Relaxed surfaces of MnCoP (Pnma)

Miller indices refer to the conventional cell with roughly a = 5.9 Å, b = 3.5 Å, c = 6.7 Å. A slab's termination, or an adsorbate's site, needn't be the most stable one. Unless it was free, the lattice is the bulk crystal's, which may come from another functional.

A (210) slab (20 Co, 20 Mn and 20 P atoms, net moment 74.9 μB), relaxed in r2SCAN:
60
Lattice="6.6312 0 0 0 9.0952 0 0 0 24.5655" pbc="T T F"
P 4.165 0.298 7.066
P 5.782 4.845 7.066
Mn 5.45 2.414 7.367
Mn 4.497 6.961 7.367
Co 3.764 4.373 7.746
Co 6.183 8.92 7.746
Co 2.938 1.915 7.936
Co 0.377 6.463 7.936
Mn 1.172 3.931 8.15
Mn 2.144 8.479 8.15
P 0.833 1.496 8.288
P 2.483 6.043 8.288
P 4.14 2.993 9.391
P 5.807 7.541 9.391
Mn 4.453 0.527 9.588
Mn 5.494 5.074 9.588
Co 6.214 2.5 9.938
Co 3.733 7.047 9.938
Co 0.447 0.095 10.099
Co 2.869 4.643 10.099
Mn 2.171 2.048 10.45
Mn 1.145 6.596 10.45
P 0.837 4.139 10.693
P 2.478 8.687 10.693
P 5.822 1.069 11.625
P 4.125 5.617 11.625
Mn 4.432 3.167 11.828
Mn 5.514 7.715 11.828
Co 3.758 0.587 12.191
Co 6.189 5.134 12.191
Co 0.442 2.716 12.375
Co 2.873 7.264 12.375
Mn 1.117 0.136 12.738
Mn 2.199 4.684 12.738
P 2.507 2.234 12.94
P 0.809 6.782 12.94
P 5.794 3.711 13.873
P 4.153 8.259 13.873
Mn 5.486 1.255 14.115
Mn 4.46 5.803 14.115
Co 3.762 3.208 14.467
Co 6.184 7.755 14.467
Co 2.898 0.803 14.627
Co 0.417 5.351 14.627
Mn 1.137 2.776 14.977
Mn 2.179 7.324 14.977
P 0.825 0.31 15.174
P 2.491 4.857 15.174
P 4.148 1.807 16.277
P 5.798 6.355 16.277
Mn 5.459 3.92 16.416
Mn 4.488 8.467 16.416
Co 6.254 1.388 16.63
Co 3.693 5.935 16.63
Co 2.867 3.478 16.82
Co 0.449 8.026 16.82
Mn 2.134 0.889 17.199
Mn 1.181 5.437 17.199
P 0.849 3.005 17.5
P 2.467 7.553 17.5

A (101) slab (12 Co, 12 Mn and 12 P atoms, net moment 43.3 μB), relaxed in r2SCAN:
36
Lattice="3.4497 0 0 0 8.8935 0 0 0 26.2811" pbc="T T F"
P 0.862 0.203 7.068
Mn 2.587 2 7.228
Mn 0.862 6.717 7.468
Co 2.587 4.693 7.817
P 0.862 3.438 8.226
Co 2.587 8.518 8.369
Co 0.862 1.385 9.072
P 2.587 6.479 9.179
Co 0.862 5.183 9.64
Mn 2.587 3.215 10.087
P 2.587 0.79 10.286
Mn 0.862 7.859 10.295
P 0.862 4.162 11.573
Mn 2.587 5.987 11.559
Mn 0.862 1.744 11.791
Co 2.587 8.664 12.217
P 0.862 7.365 12.668
Co 2.587 3.558 12.807
Co 0.862 5.335 13.474
P 2.587 1.528 13.613
Co 0.862 0.229 14.064
Mn 2.587 7.15 14.49
Mn 0.862 2.906 14.722
P 2.587 4.731 14.708
Mn 2.587 1.034 15.987
P 0.862 8.103 15.995
Mn 0.862 5.678 16.194
Co 2.587 3.711 16.641
P 0.862 2.415 17.102
Co 2.587 7.508 17.209
Co 0.862 0.375 17.913
P 2.587 5.456 18.055
Co 0.862 4.201 18.464
Mn 2.587 2.176 18.813
Mn 0.862 6.893 19.053
P 2.587 8.691 19.213

A (112) slab (20 Co, 20 Mn and 20 P atoms, net moment 70.8 μB), relaxed in r2SCAN:
60
Lattice="6.8572 0 0 -3.3863 8.9178 0 0 0 24.2979" pbc="T T F"
P -0.78 6.841 7.113
P 1.939 4.6 7.185
Co 0.546 8.559 7.236
Mn 5.755 1.629 7.494
Mn 3.814 6.15 7.48
Co 1.388 2.588 7.693
Co 3.804 3.554 7.807
Mn -0.549 4.445 7.765
P 3.238 1.467 8.013
Mn -2.01 8.756 7.967
P 2.524 8.147 8.083
Co 1.215 6.373 8.209
P 0.118 2.579 9.423
P 4.438 4.839 9.445
Co -1.098 6.596 9.355
Mn 2.047 4.207 9.673
Mn 0.603 8.542 9.795
Co 6.533 0.475 9.865
Co 2.05 1.538 9.931
Mn 4.553 2.424 10.038
Mn 3.155 6.767 10.185
P 0.8 6.124 10.405
Co -0.526 4.355 10.504
P -1.778 8.357 10.452
P 5.237 0.579 11.628
P 2.678 2.808 11.628
Co 4.001 4.572 11.583
Mn 0.32 2.18 11.89
Mn -1.125 6.536 12.012
Co 1.447 7.372 12.097
Co -3.098 8.47 12.2
Mn 2.861 0.388 12.286
Mn 1.416 4.744 12.408
Co 4.591 2.352 12.715
P -0.942 4.116 12.67
P 3.356 6.345 12.67
Co 2.262 2.569 13.794
P 0.127 7.486 13.846
P 0.936 0.801 13.893
Mn 5.438 0.157 14.113
Mn 4.039 4.501 14.26
Co -0.314 5.387 14.367
Co 2.06 6.449 14.433
Mn -2.254 7.3 14.503
Mn -0.311 2.717 14.625
Co 2.833 0.328 14.943
P 4.155 2.085 14.853
P 1.617 4.345 14.875
Co 0.521 0.551 16.089
P 2.682 7.695 16.215
P -1.503 5.457 16.285
Mn 0.359 7.086 16.331
Mn 2.284 2.48 16.533
Co 4.789 3.371 16.49
Co 0.348 4.337 16.605
Mn 4.779 0.775 16.818
Mn 2.837 5.295 16.804
P -0.204 2.324 17.113
Co -2.197 7.283 17.061
P 2.515 0.084 17.185

A (100) slab (8 Co, 8 Mn and 8 P atoms, net moment 29.9 μB), relaxed in r2SCAN:
24
Lattice="3.4497 0 0 0 6.6312 0 0 0 25.8212" pbc="T T F"
Mn 0.862 1.106 7.325
P 2.587 2.435 8.079
Co 0.862 3.655 8.1
P 0.862 5.788 8.533
Co 2.587 0.455 9.108
Mn 2.587 4.481 9.757
Mn 0.862 2.172 10.11
Co 0.862 6.195 10.802
P 2.587 0.816 11.307
P 0.862 4.151 11.549
Co 2.587 2.881 12.052
Mn 2.587 5.505 12.763
Mn 0.862 1.126 13.058
Co 0.862 3.751 13.769
P 2.587 2.481 14.272
P 0.862 5.815 14.514
Co 2.587 0.436 15.019
Mn 2.587 4.46 15.711
Mn 0.862 2.15 16.064
Co 0.862 6.176 16.713
P 2.587 0.843 17.288
Co 2.587 2.976 17.721
P 0.862 4.196 17.742
Mn 2.587 5.526 18.496
